Relaxed structures from a DFT study of an adlayer of CH2CHCH2 on Si-terminated CoSi2(111)

They can include metastable forms and reference structures, such as a clean host or a free molecule. Learned potentials proposed many of the starting structures, and made any amorphous part.

A slab (C9Co36H15Si72), relaxed in rev-vdW-DF2 with the first 54 atoms held:
132
Lattice="11.3475 0 0 -5.6737 9.8272 0 0 0 30" pbc="T T F"
Si 0 2.184 6
Si 3.783 2.184 6
Si 7.565 2.184 6
Si -1.891 5.46 6
Si 1.891 5.46 6
Si 5.674 5.46 6
Si -3.782 8.735 6
Si 0 8.735 6
Si 3.783 8.735 6
Co 1.891 1.092 6.772
Co 5.674 1.092 6.772
Co 9.456 1.092 6.772
Co 0 4.368 6.772
Co 3.783 4.368 6.772
Co 7.565 4.368 6.772
Co -1.891 7.643 6.772
Co 1.891 7.643 6.772
Co 5.674 7.643 6.772
Si 0 0 7.544
Si 3.783 0 7.544
Si 7.565 0 7.544
Si -1.891 3.276 7.544
Si 1.891 3.276 7.544
Si 5.674 3.276 7.544
Si -3.783 6.552 7.544
Si 0 6.552 7.544
Si 3.783 6.552 7.544
Si 1.891 1.092 9.088
Si 5.674 1.092 9.088
Si 9.456 1.092 9.088
Si 0 4.368 9.088
Si 3.783 4.368 9.088
Si 7.565 4.368 9.088
Si -1.891 7.643 9.088
Si 1.891 7.643 9.088
Si 5.674 7.643 9.088
Co 0 0 9.861
Co 3.783 0 9.861
Co 7.565 0 9.861
Co -1.891 3.276 9.861
Co 1.891 3.276 9.861
Co 5.674 3.276 9.861
Co -3.783 6.552 9.861
Co 0 6.552 9.861
Co 3.783 6.552 9.861
Si 0 2.184 10.633
Si 3.783 2.184 10.633
Si 7.565 2.184 10.633
Si -1.891 5.46 10.633
Si 1.891 5.46 10.633
Si 5.674 5.46 10.633
Si -3.782 8.735 10.633
Si 0 8.735 10.633
Si 3.783 8.735 10.633
Si -1.871 3.26 12.172
Si 1.918 3.26 12.174
Si 5.701 3.261 12.192
Si -3.76 6.534 12.17
Si 0.026 6.541 12.171
Si 3.804 6.537 12.171
Si -5.644 9.815 12.17
Si -1.867 9.813 12.193
Si 1.921 9.809 12.19
Co 3.809 2.174 12.944
Co 7.585 2.164 12.948
Co 5.687 5.442 12.947
Co -3.754 8.718 12.947
Co 0.02 8.726 12.946
Co 3.809 8.729 12.946
Co 0.016 2.165 12.982
Co 1.92 5.449 12.986
Co -1.875 5.454 12.977
Si 0.012 4.36 13.583
Si 5.691 7.633 13.627
Si 1.906 1.078 13.663
Si 5.688 1.082 13.708
Si 9.469 1.077 13.716
Si 3.803 4.357 13.717
Si 7.579 4.363 13.661
Si -1.876 7.638 13.711
Si 1.913 7.637 13.665
Si -0.051 2.111 15.325
Si 3.788 2.199 15.251
Si 7.609 2.166 15.255
Si 1.995 5.42 15.329
Si 5.654 5.443 15.278
Si -1.891 5.535 15.319
Si -3.744 8.696 15.278
Si 0 8.7 15.251
Si 3.814 8.759 15.275
Co 0.014 4.357 15.792
Co 1.897 1.082 15.935
Co 7.582 4.364 15.932
Co 1.914 7.63 15.937
Co 5.687 7.633 15.88
Co 5.684 1.079 16.034
Co 9.395 1.061 16.098
Co 3.85 4.302 16.104
Co -1.857 7.707 16.093
Si 3.765 0.067 16.594
Si 5.76 3.25 16.594
Si 1.846 9.764 16.597
Si -1.868 3.33 16.674
Si 1.838 3.251 16.68
Si 0.055 6.502 16.673
Si 7.529 6.532 16.725
Si 3.804 6.589 16.734
Si -5.631 9.787 16.734
C 9.584 1.253 18.214
C 3.587 4.386 18.217
C -1.81 7.445 18.212
C 10.754 0.325 18.518
C -1.587 2.752 18.476
C 2.203 3.787 18.48
C 3.802 5.865 18.52
C -0.598 6.549 18.473
C -3.198 6.889 18.514
H 8.658 0.903 18.693
H 4.356 3.763 18.698
H -1.658 8.422 18.691
H -0.573 3.005 18.825
H 1.475 4.536 18.833
H -0.879 5.542 18.822
H 4.793 6.047 18.969
H -3.852 7.654 18.965
H 4.739 9.203 18.964
H 0.176 0.771 19.171
H 2.225 2.948 19.193
H 9.026 3.154 19.191
H -3.193 5.995 19.161
H 3.029 6.308 19.17
H 0.116 6.987 19.188

A slab (C9Co36H15Si72), relaxed in rev-vdW-DF2 with the first 54 atoms held:
132
Lattice="11.3475 0 0 -5.6737 9.8272 0 0 0 30" pbc="T T F"
Si 0 2.184 6
Si 3.783 2.184 6
Si 7.565 2.184 6
Si -1.891 5.46 6
Si 1.891 5.46 6
Si 5.674 5.46 6
Si -3.782 8.735 6
Si 0 8.735 6
Si 3.783 8.735 6
Co 1.891 1.092 6.772
Co 5.674 1.092 6.772
Co 9.456 1.092 6.772
Co 0 4.368 6.772
Co 3.783 4.368 6.772
Co 7.565 4.368 6.772
Co -1.891 7.643 6.772
Co 1.891 7.643 6.772
Co 5.674 7.643 6.772
Si 0 0 7.544
Si 3.783 0 7.544
Si 7.565 0 7.544
Si -1.891 3.276 7.544
Si 1.891 3.276 7.544
Si 5.674 3.276 7.544
Si -3.783 6.552 7.544
Si 0 6.552 7.544
Si 3.783 6.552 7.544
Si 1.891 1.092 9.088
Si 5.674 1.092 9.088
Si 9.456 1.092 9.088
Si 0 4.368 9.088
Si 3.783 4.368 9.088
Si 7.565 4.368 9.088
Si -1.891 7.643 9.088
Si 1.891 7.643 9.088
Si 5.674 7.643 9.088
Co 0 0 9.861
Co 3.783 0 9.861
Co 7.565 0 9.861
Co -1.891 3.276 9.861
Co 1.891 3.276 9.861
Co 5.674 3.276 9.861
Co -3.783 6.552 9.861
Co 0 6.552 9.861
Co 3.783 6.552 9.861
Si 0 2.184 10.633
Si 3.783 2.184 10.633
Si 7.565 2.184 10.633
Si -1.891 5.46 10.633
Si 1.891 5.46 10.633
Si 5.674 5.46 10.633
Si -3.782 8.735 10.633
Si 0 8.735 10.633
Si 3.783 8.735 10.633
Si 1.919 3.258 12.176
Si 5.681 3.282 12.171
Si 9.458 3.255 12.171
Si -3.762 6.54 12.158
Si 3.796 6.535 12.173
Si 0.014 6.571 12.181
Si -5.659 9.819 12.183
Si -1.897 9.813 12.193
Si 1.92 9.814 12.182
Co -1.868 5.456 12.93
Co 1.897 5.458 12.918
Co 3.808 8.701 12.942
Co 0.016 2.179 12.951
Co 3.822 2.161 13.001
Co 7.543 2.157 12.988
Co 5.688 5.486 12.98
Co -3.795 8.7 12.968
Co 0.016 8.766 12.954
Si 3.786 4.369 13.639
Si 7.581 4.369 13.589
Si 1.896 1.077 13.665
Si 9.466 1.082 13.654
Si 0.013 4.363 13.684
Si -1.879 7.636 13.675
Si 1.896 7.638 13.695
Si 5.679 1.088 13.814
Si 5.676 7.643 13.772
Si -1.847 5.443 15.241
Si 1.867 5.435 15.21
Si 3.825 8.709 15.225
Si 0.017 8.775 15.244
Si 3.845 2.147 15.342
Si 7.512 2.159 15.326
Si -0.003 2.284 15.276
Si 5.692 5.542 15.301
Si -3.822 8.673 15.274
Co 7.583 4.373 15.814
Co 1.873 1.074 15.93
Co 9.451 1.078 15.92
Co 3.783 4.361 15.892
Co -1.856 7.647 15.963
Co 1.908 7.659 16.013
Co 0.015 4.45 16.061
Co 5.641 7.653 16.326
Co 5.672 1.048 16.369
Si -0.024 0.079 16.574
Si 3.686 6.467 16.59
Si 0.017 6.618 16.619
Si -2.016 9.764 16.617
Si 1.967 9.795 16.637
Si 1.931 3.246 16.699
Si 9.419 3.252 16.684
Si 5.687 3.41 16.678
Si -3.663 6.472 16.707
C -0.007 4.366 18.177
C 6.313 0.572 18.348
C 5.851 7.098 18.324
C 5.572 8.522 18.282
C 5.346 1.642 18.358
C 1.283 3.592 18.476
C -1.343 3.673 18.468
C 5.747 3.074 18.561
C 7.237 6.573 18.567
H 4.568 8.809 18.622
H 4.32 1.393 18.656
H 0.025 5.344 18.692
H 5.036 6.458 18.689
H -4.977 9.143 18.721
H 0.291 9.407 18.657
H 7.283 0.846 18.797
H 1.103 2.658 19.034
H 6.764 3.183 18.969
H 2.008 4.205 19.033
H -2.057 4.36 18.952
H -1.234 2.777 19.102
H 5.03 3.661 19.149
H 7.248 5.598 19.071
H -3.46 7.281 19.103

A slab (C9Co36H15Si72), relaxed in rev-vdW-DF2 with the first 54 atoms held:
132
Lattice="11.3475 0 0 -5.6737 9.8272 0 0 0 30" pbc="T T F"
Si 0 2.184 6
Si 3.783 2.184 6
Si 7.565 2.184 6
Si -1.891 5.46 6
Si 1.891 5.46 6
Si 5.674 5.46 6
Si -3.782 8.735 6
Si 0 8.735 6
Si 3.783 8.735 6
Co 1.891 1.092 6.772
Co 5.674 1.092 6.772
Co 9.456 1.092 6.772
Co 0 4.368 6.772
Co 3.783 4.368 6.772
Co 7.565 4.368 6.772
Co -1.891 7.643 6.772
Co 1.891 7.643 6.772
Co 5.674 7.643 6.772
Si 0 0 7.544
Si 3.783 0 7.544
Si 7.565 0 7.544
Si -1.891 3.276 7.544
Si 1.891 3.276 7.544
Si 5.674 3.276 7.544
Si -3.783 6.552 7.544
Si 0 6.552 7.544
Si 3.783 6.552 7.544
Si 1.891 1.092 9.088
Si 5.674 1.092 9.088
Si 9.456 1.092 9.088
Si 0 4.368 9.088
Si 3.783 4.368 9.088
Si 7.565 4.368 9.088
Si -1.891 7.643 9.088
Si 1.891 7.643 9.088
Si 5.674 7.643 9.088
Co 0 0 9.861
Co 3.783 0 9.861
Co 7.565 0 9.861
Co -1.891 3.276 9.861
Co 1.891 3.276 9.861
Co 5.674 3.276 9.861
Co -3.783 6.552 9.861
Co 0 6.552 9.861
Co 3.783 6.552 9.861
Si 0 2.184 10.633
Si 3.783 2.184 10.633
Si 7.565 2.184 10.633
Si -1.891 5.46 10.633
Si 1.891 5.46 10.633
Si 5.674 5.46 10.633
Si -3.782 8.735 10.633
Si 0 8.735 10.633
Si 3.783 8.735 10.633
Si 3.803 0.009 12.197
Si -1.871 3.269 12.167
Si 1.906 3.261 12.185
Si 5.692 3.26 12.168
Si -3.774 6.542 12.175
Si 0.028 6.527 12.172
Si 3.807 6.54 12.18
Si -5.65 9.816 12.186
Si 1.905 9.812 12.167
Co 0.014 2.171 12.934
Co -3.761 8.729 12.948
Co 0.009 8.712 12.938
Co 3.802 8.729 12.923
Co 3.793 2.214 12.987
Co 7.583 2.161 12.967
Co 1.934 5.429 12.952
Co 5.666 5.437 13.002
Co -1.873 5.464 12.977
Si 5.686 1.076 13.648
Si 7.582 4.351 13.578
Si 1.902 7.635 13.641
Si 1.9 1.09 13.705
Si 9.473 1.08 13.695
Si 0.011 4.362 13.664
Si -1.879 7.645 13.723
Si 5.681 7.638 13.679
Si 3.789 4.369 13.802
Si -0.023 2.187 15.232
Si 3.776 8.789 15.225
Si 7.66 2.117 15.298
Si 3.803 2.259 15.302
Si 5.626 5.427 15.336
Si -1.859 5.549 15.321
Si 1.925 5.454 15.254
Si -3.764 8.707 15.257
Si -0.018 8.696 15.27
Co 7.585 4.369 15.788
Co 5.686 1.088 15.902
Co 0.016 4.397 15.938
Co 1.904 7.647 15.906
Co 1.899 1.1 16.015
Co 5.656 7.635 15.968
Co 9.542 1.066 16.083
Co -1.912 7.713 16.113
Co 3.754 4.379 16.348
Si 3.808 0.085 16.576
Si 1.771 3.241 16.613
Si 3.749 6.638 16.614
Si -5.614 9.78 16.598
Si 5.806 3.219 16.669
Si -1.889 3.342 16.665
Si 7.517 6.512 16.698
Si 1.855 9.804 16.727
Si 0.055 6.557 16.759
C 9.376 1.23 18.197
C -2.001 7.423 18.226
C 4.119 3.827 18.341
C 3.642 5.189 18.329
C 8.164 0.355 18.504
C 9.26 2.735 18.467
C 5.567 3.495 18.545
C -3.184 6.491 18.496
C -0.601 6.915 18.539
H 3.413 3.041 18.633
H 2.607 5.356 18.649
H 10.276 0.837 18.695
H -2.193 8.402 18.685
H -2.868 5.48 18.797
H 4.35 5.91 18.773
H 8.286 3.015 18.899
H 6.157 4.342 18.925
H 0.029 7.71 18.971
H 2.786 9.228 18.969
H 7.413 0.844 19.148
H -1.287 3.111 19.123
H 5.736 2.6 19.158
H -0.578 6.035 19.204
H -3.889 6.886 19.243

A slab (C9Co36H15Si72), relaxed in rev-vdW-DF2 with the first 54 atoms held:
132
Lattice="11.3475 0 0 -5.6737 9.8272 0 0 0 30" pbc="T T F"
Si 0 2.184 6
Si 3.783 2.184 6
Si 7.565 2.184 6
Si -1.891 5.46 6
Si 1.891 5.46 6
Si 5.674 5.46 6
Si -3.782 8.735 6
Si 0 8.735 6
Si 3.783 8.735 6
Co 1.891 1.092 6.772
Co 5.674 1.092 6.772
Co 9.456 1.092 6.772
Co 0 4.368 6.772
Co 3.783 4.368 6.772
Co 7.565 4.368 6.772
Co -1.891 7.643 6.772
Co 1.891 7.643 6.772
Co 5.674 7.643 6.772
Si 0 0 7.544
Si 3.783 0 7.544
Si 7.565 0 7.544
Si -1.891 3.276 7.544
Si 1.891 3.276 7.544
Si 5.674 3.276 7.544
Si -3.783 6.552 7.544
Si 0 6.552 7.544
Si 3.783 6.552 7.544
Si 1.891 1.092 9.088
Si 5.674 1.092 9.088
Si 9.456 1.092 9.088
Si 0 4.368 9.088
Si 3.783 4.368 9.088
Si 7.565 4.368 9.088
Si -1.891 7.643 9.088
Si 1.891 7.643 9.088
Si 5.674 7.643 9.088
Co 0 0 9.861
Co 3.783 0 9.861
Co 7.565 0 9.861
Co -1.891 3.276 9.861
Co 1.891 3.276 9.861
Co 5.674 3.276 9.861
Co -3.783 6.552 9.861
Co 0 6.552 9.861
Co 3.783 6.552 9.861
Si 0 2.184 10.633
Si 3.783 2.184 10.633
Si 7.565 2.184 10.633
Si -1.891 5.46 10.633
Si 1.891 5.46 10.633
Si 5.674 5.46 10.633
Si -3.782 8.735 10.633
Si 0 8.735 10.633
Si 3.783 8.735 10.633
Si 3.797 0.018 12.195
Si -1.877 3.278 12.163
Si 1.886 3.258 12.189
Si 5.697 3.258 12.171
Si 0.028 6.535 12.168
Si 7.568 6.543 12.169
Si 3.804 6.564 12.179
Si -5.654 9.819 12.177
Si 1.896 9.819 12.177
Co -3.765 8.732 12.934
Co 0.009 8.72 12.922
Co 3.79 8.76 12.936
Co -0.018 2.159 12.967
Co 3.792 2.219 12.981
Co 7.599 2.156 12.983
Co 1.938 5.441 12.952
Co 5.659 5.436 12.986
Co -1.872 5.469 12.966
Si 0.012 4.366 13.64
Si 7.581 4.361 13.579
Si 1.895 1.091 13.695
Si 5.681 1.083 13.668
Si 1.897 7.638 13.666
Si 5.679 7.644 13.658
Si -1.884 7.652 13.701
Si 9.465 1.085 13.775
Si 3.791 4.37 13.804
Si -3.752 8.701 15.239
Si -0.026 8.699 15.22
Si 3.783 8.787 15.218
Si -0.062 2.177 15.273
Si 7.651 2.154 15.302
Si 3.79 2.263 15.298
Si 5.626 5.434 15.323
Si 1.936 5.46 15.259
Si -1.864 5.574 15.3
Co 7.587 4.384 15.794
Co 5.679 1.097 15.939
Co 0.025 4.404 15.893
Co 5.655 7.653 15.934
Co 1.873 1.093 15.99
Co 1.91 7.646 15.957
Co -1.891 7.73 16.102
Co 9.454 1.063 16.328
Co 3.76 4.384 16.36
Si 3.784 0.094 16.582
Si 1.768 3.236 16.605
Si 3.777 6.641 16.633
Si -5.625 9.771 16.61
Si 1.785 9.767 16.589
Si 5.806 3.236 16.678
Si -1.886 3.431 16.669
Si 0.055 6.543 16.748
Si 7.515 6.533 16.687
C -1.951 7.482 18.215
C 10.131 0.584 18.301
C 9.075 1.575 18.312
C 3.641 5.17 18.345
C 4.134 3.816 18.351
C 9.358 3.033 18.538
C -3.233 6.695 18.498
C -0.616 6.81 18.53
H 3.439 3.014 18.622
C 5.587 3.505 18.559
H 2.6 5.328 18.65
H 4.169 9.409 18.641
H -0.271 0.939 18.745
H 8.088 1.233 18.651
H -2.006 8.471 18.694
H 4.335 5.898 18.799
H 6.164 4.366 18.929
H -1.032 3.217 19.047
H -3.044 5.728 18.989
H 8.546 3.551 19.064
H -0.718 5.87 19.097
H -3.952 7.267 19.106
H 0.065 7.483 19.073
H 5.774 2.614 19.17

A slab (C12Co36H20Si72), relaxed in rev-vdW-DF2 with the first 54 atoms held:
140
Lattice="11.3475 0 0 -5.6737 9.8272 0 0 0 30" pbc="T T F"
Si 0 2.184 6
Si 3.783 2.184 6
Si 7.565 2.184 6
Si -1.891 5.46 6
Si 1.891 5.46 6
Si 5.674 5.46 6
Si -3.782 8.735 6
Si 0 8.735 6
Si 3.783 8.735 6
Co 1.891 1.092 6.772
Co 5.674 1.092 6.772
Co 9.456 1.092 6.772
Co 0 4.368 6.772
Co 3.783 4.368 6.772
Co 7.565 4.368 6.772
Co -1.891 7.643 6.772
Co 1.891 7.643 6.772
Co 5.674 7.643 6.772
Si 0 0 7.544
Si 3.783 0 7.544
Si 7.565 0 7.544
Si -1.891 3.276 7.544
Si 1.891 3.276 7.544
Si 5.674 3.276 7.544
Si -3.783 6.552 7.544
Si 0 6.552 7.544
Si 3.783 6.552 7.544
Si 1.891 1.092 9.088
Si 5.674 1.092 9.088
Si 9.456 1.092 9.088
Si 0 4.368 9.088
Si 3.783 4.368 9.088
Si 7.565 4.368 9.088
Si -1.891 7.643 9.088
Si 1.891 7.643 9.088
Si 5.674 7.643 9.088
Co 0 0 9.861
Co 3.783 0 9.861
Co 7.565 0 9.861
Co -1.891 3.276 9.861
Co 1.891 3.276 9.861
Co 5.674 3.276 9.861
Co -3.783 6.552 9.861
Co 0 6.552 9.861
Co 3.783 6.552 9.861
Si 0 2.184 10.633
Si 3.783 2.184 10.633
Si 7.565 2.184 10.633
Si -1.891 5.46 10.633
Si 1.891 5.46 10.633
Si 5.674 5.46 10.633
Si -3.782 8.735 10.633
Si 0 8.735 10.633
Si 3.783 8.735 10.633
Si 0.008 0.012 12.164
Si 3.802 0.015 12.164
Si 7.598 0.007 12.168
Si -1.868 3.262 12.187
Si 1.909 3.28 12.183
Si 5.707 3.269 12.201
Si 0.024 6.513 12.175
Si 3.797 6.538 12.172
Si 7.577 6.517 12.164
Co 3.796 2.188 12.941
Co -3.768 8.739 12.904
Co 0.016 8.735 12.912
Co 0.018 2.181 12.972
Co 7.597 2.17 12.966
Co -1.887 5.443 13
Co 1.914 5.453 13.036
Co 5.678 5.453 12.983
Co 3.796 8.75 12.974
Si -1.881 7.659 13.539
Si 1.896 7.663 13.593
Si 5.692 7.656 13.57
Si 1.907 1.086 13.663
Si 5.69 1.084 13.659
Si 7.567 4.343 13.747
Si 0.006 4.355 13.696
Si 9.484 1.1 13.757
Si 3.8 4.344 13.755
Si -3.766 8.717 15.217
Si 0.004 8.673 15.236
Si 0.046 2.147 15.308
Si 3.805 2.133 15.268
Si 7.669 2.118 15.314
Si -1.927 5.338 15.346
Si 5.692 5.381 15.316
Si 3.813 8.801 15.309
Si 1.988 5.361 15.388
Co -1.911 7.558 15.752
Co 1.927 7.603 15.825
Co 5.677 7.585 15.79
Co 1.939 1.048 15.944
Co 5.728 0.998 15.931
Co 0.037 4.346 15.967
Co 3.876 4.266 16.148
Co 7.516 4.282 16.115
Co 9.556 1.124 16.162
Si 5.703 3.096 16.571
Si -3.79 6.575 16.634
Si -0.011 6.6 16.643
Si 3.802 6.566 16.676
Si -5.571 9.711 16.693
Si -1.852 9.703 16.668
Si 1.901 9.733 16.73
Si 1.874 3.2 16.779
Si -1.833 3.308 16.822
C 9.715 0.686 18.235
C 7.622 4.539 18.227
C 3.659 4.491 18.254
C 8.315 0.147 18.508
C 3.607 6.002 18.499
C 7.475 6.041 18.47
C 5.239 9.605 18.511
C 2.414 3.661 18.57
C 8.965 3.895 18.573
H 9.891 1.639 18.738
H 6.813 3.988 18.73
C -0.275 7.133 18.684
C -1.736 9.209 18.699
H 4.539 4.063 18.751
H 4.971 8.581 18.808
H 2.647 6.339 18.921
H 6.483 6.3 18.869
H -1.124 6.483 18.924
C -0.499 8.525 18.866
H -2.656 8.633 18.858
H 7.694 0.904 19.019
H -1.657 4.601 19.006
H 0.382 9.155 19.008
H 3.9 0.382 19.149
H 2.66 2.744 19.131
H 1.636 4.213 19.124
H 0.664 6.766 19.117
H 2.642 9.051 19.116
H 0.277 0.199 19.236
H 4.409 6.35 19.17
H -3.116 6.46 19.154
H 8.837 3.075 19.296

A slab (C12Co36H20Si72), relaxed in rev-vdW-DF2 with the first 54 atoms held:
140
Lattice="11.3475 0 0 -5.6737 9.8272 0 0 0 30" pbc="T T F"
Si 0 2.184 6
Si 3.783 2.184 6
Si 7.565 2.184 6
Si -1.891 5.46 6
Si 1.891 5.46 6
Si 5.674 5.46 6
Si -3.782 8.735 6
Si 0 8.735 6
Si 3.783 8.735 6
Co 1.891 1.092 6.772
Co 5.674 1.092 6.772
Co 9.456 1.092 6.772
Co 0 4.368 6.772
Co 3.783 4.368 6.772
Co 7.565 4.368 6.772
Co -1.891 7.643 6.772
Co 1.891 7.643 6.772
Co 5.674 7.643 6.772
Si 0 0 7.544
Si 3.783 0 7.544
Si 7.565 0 7.544
Si -1.891 3.276 7.544
Si 1.891 3.276 7.544
Si 5.674 3.276 7.544
Si -3.783 6.552 7.544
Si 0 6.552 7.544
Si 3.783 6.552 7.544
Si 1.891 1.092 9.088
Si 5.674 1.092 9.088
Si 9.456 1.092 9.088
Si 0 4.368 9.088
Si 3.783 4.368 9.088
Si 7.565 4.368 9.088
Si -1.891 7.643 9.088
Si 1.891 7.643 9.088
Si 5.674 7.643 9.088
Co 0 0 9.861
Co 3.783 0 9.861
Co 7.565 0 9.861
Co -1.891 3.276 9.861
Co 1.891 3.276 9.861
Co 5.674 3.276 9.861
Co -3.783 6.552 9.861
Co 0 6.552 9.861
Co 3.783 6.552 9.861
Si 0 2.184 10.633
Si 3.783 2.184 10.633
Si 7.565 2.184 10.633
Si -1.891 5.46 10.633
Si 1.891 5.46 10.633
Si 5.674 5.46 10.633
Si -3.782 8.735 10.633
Si 0 8.735 10.633
Si 3.783 8.735 10.633
Si 3.804 -0.001 12.166
Si -1.875 3.251 12.177
Si 1.91 3.265 12.169
Si 5.702 3.265 12.199
Si -3.767 6.528 12.166
Si 0.02 6.526 12.189
Si 3.808 6.545 12.174
Si -5.661 9.819 12.166
Si 1.921 9.825 12.175
Co 3.791 2.181 12.95
Co -3.758 8.722 12.942
Co 0.013 8.727 12.934
Co 0.01 2.172 12.971
Co 7.591 2.168 12.955
Co -1.889 5.434 12.955
Co 1.92 5.443 12.984
Co 5.69 5.451 12.966
Co 3.797 8.744 13.002
Si 1.902 1.081 13.612
Si 0.006 4.361 13.634
Si -1.879 7.629 13.631
Si 1.896 7.642 13.622
Si 5.694 7.64 13.606
Si 5.685 1.084 13.667
Si 3.811 4.354 13.728
Si 7.57 4.351 13.736
Si 9.47 1.104 13.757
Si -0.016 2.156 15.308
Si 3.807 2.18 15.283
Si 7.624 2.167 15.285
Si -1.926 5.409 15.274
Si 2.008 5.422 15.31
Si 5.72 5.445 15.305
Si -3.745 8.743 15.272
Si -0.01 8.744 15.259
Si 3.794 8.845 15.342
Co 5.676 7.649 15.84
Co 1.909 1.105 15.854
Co 5.712 1.065 15.948
Co 0.057 4.378 15.881
Co -1.886 7.606 15.89
Co 1.909 7.645 15.865
Co 3.881 4.343 16.116
Co 7.554 4.324 16.118
Co 9.462 1.184 16.165
Si 0.017 6.574 16.479
Si 5.702 3.173 16.574
Si 1.885 3.251 16.687
Si -3.804 6.615 16.69
Si 3.805 6.61 16.68
Si -5.603 9.795 16.678
Si -1.892 9.811 16.712
Si -1.796 3.365 16.774
Si 1.854 9.778 16.765
C 9.522 0.778 18.243
C 3.574 4.552 18.223
C 7.824 4.56 18.228
C 10.899 0.172 18.507
C 2.32 3.718 18.498
C -2.071 4.165 18.494
C 7.462 6.018 18.509
C 3.506 6.059 18.489
C 2.618 9.749 18.526
H -1.415 5.048 18.552
C -2.093 9.662 18.645
H 7.15 3.857 18.739
H 4.446 4.116 18.729
H 9.423 1.736 18.758
H 2.515 6.388 18.84
H 2.861 8.718 18.826
H -2.873 8.904 18.823
H 6.422 6.124 18.857
H 3.201 0.814 18.979
H 0.228 0.88 19.014
H 1.511 4.286 18.988
H 2.538 2.825 19.106
H 5.207 9.053 19.074
H 4.265 6.407 19.208
H -3.219 6.521 19.228
H 7.641 0.366 19.293
C -0.803 9.329 19.294
H 5.561 0.343 19.408
H -1.924 3.572 19.411
H -1.06 7.237 19.583
C -0.404 8.105 19.673
H 0.581 7.938 20.114

A slab (C12Co36H20Si72), relaxed in rev-vdW-DF2 with the first 54 atoms held:
140
Lattice="11.3475 0 0 -5.6737 9.8272 0 0 0 30" pbc="T T F"
Si 0 2.184 6
Si 3.783 2.184 6
Si 7.565 2.184 6
Si -1.891 5.46 6
Si 1.891 5.46 6
Si 5.674 5.46 6
Si -3.782 8.735 6
Si 0 8.735 6
Si 3.783 8.735 6
Co 1.891 1.092 6.772
Co 5.674 1.092 6.772
Co 9.456 1.092 6.772
Co 0 4.368 6.772
Co 3.783 4.368 6.772
Co 7.565 4.368 6.772
Co -1.891 7.643 6.772
Co 1.891 7.643 6.772
Co 5.674 7.643 6.772
Si 0 0 7.544
Si 3.783 0 7.544
Si 7.565 0 7.544
Si -1.891 3.276 7.544
Si 1.891 3.276 7.544
Si 5.674 3.276 7.544
Si -3.783 6.552 7.544
Si 0 6.552 7.544
Si 3.783 6.552 7.544
Si 1.891 1.092 9.088
Si 5.674 1.092 9.088
Si 9.456 1.092 9.088
Si 0 4.368 9.088
Si 3.783 4.368 9.088
Si 7.565 4.368 9.088
Si -1.891 7.643 9.088
Si 1.891 7.643 9.088
Si 5.674 7.643 9.088
Co 0 0 9.861
Co 3.783 0 9.861
Co 7.565 0 9.861
Co -1.891 3.276 9.861
Co 1.891 3.276 9.861
Co 5.674 3.276 9.861
Co -3.783 6.552 9.861
Co 0 6.552 9.861
Co 3.783 6.552 9.861
Si 0 2.184 10.633
Si 3.783 2.184 10.633
Si 7.565 2.184 10.633
Si -1.891 5.46 10.633
Si 1.891 5.46 10.633
Si 5.674 5.46 10.633
Si -3.782 8.735 10.633
Si 0 8.735 10.633
Si 3.783 8.735 10.633
Si 3.812 0.012 12.191
Si 7.581 0.004 12.168
Si 1.907 3.259 12.182
Si 5.695 3.267 12.173
Si 9.457 3.261 12.17
Si 0.026 6.536 12.164
Si 3.806 6.538 12.165
Si 7.571 6.526 12.173
Si -5.645 9.813 12.164
Co -3.747 8.718 12.924
Co 0.013 8.721 12.937
Co 3.811 8.739 12.932
Co -0.003 2.156 12.953
Co 3.799 2.212 12.968
Co 7.571 2.176 12.982
Co 1.938 5.432 13.014
Co 5.656 5.436 13.02
Co -1.875 5.464 12.978
Si 0.004 4.348 13.579
Si 7.575 4.358 13.637
Si 1.912 7.655 13.575
Si 5.691 7.651 13.614
Si 1.903 1.08 13.653
Si 5.682 1.079 13.71
Si 9.444 1.08 13.727
Si -1.875 7.642 13.719
Si 3.807 4.355 13.816
Si -3.763 8.691 15.237
Si -0.09 2.1 15.267
Si 7.545 2.119 15.326
Si 3.823 2.223 15.272
Si 1.996 5.431 15.335
Si -1.867 5.524 15.313
Si 0.002 8.732 15.255
Si 3.801 8.786 15.258
Si 5.629 5.417 15.367
Co 0.052 4.339 15.805
Co 1.889 7.624 15.803
Co 1.877 1.099 15.926
Co 7.592 4.36 15.875
Co 5.684 7.635 15.858
Co 5.609 1.043 16.055
Co 9.398 1.058 16.125
Co -1.864 7.708 16.111
Co 3.811 4.331 16.381
Si 3.696 0.046 16.531
Si 1.861 3.217 16.521
Si -1.853 3.329 16.652
Si 0.049 6.494 16.661
Si 7.525 6.524 16.689
Si 3.787 6.699 16.672
Si 1.858 9.719 16.727
Si -5.617 9.779 16.717
Si 5.812 3.238 16.763
C 5.685 1.056 18.186
C 9.742 1.326 18.201
C -1.835 7.364 18.215
C 3.038 3.91 18.317
C -1.424 2.823 18.449
C 4.004 4.986 18.37
C 10.896 0.377 18.518
C 6.124 2.485 18.502
C -0.617 6.471 18.464
C -3.224 6.792 18.498
C 1.023 9.779 18.463
C 3.612 6.418 18.554
H 0.519 8.809 18.567
H 4.718 0.858 18.685
H 8.827 0.994 18.692
H 7.207 2.539 18.693
H 3.357 2.935 18.702
H -0.384 3.101 18.684
H 2.04 4.199 18.692
H 5.01 4.746 18.719
H -0.899 5.443 18.737
H -1.702 8.329 18.722
H 2.577 6.563 18.896
H -3.877 7.536 18.984
H 4.865 9.297 19.032
H 0.366 0.826 19.105
H -3.215 5.872 19.106
H 9.27 3.221 19.243
H 0.061 6.857 19.242
H 4.312 6.996 19.171
H 7.309 0.112 19.37
H 5.61 2.922 19.374
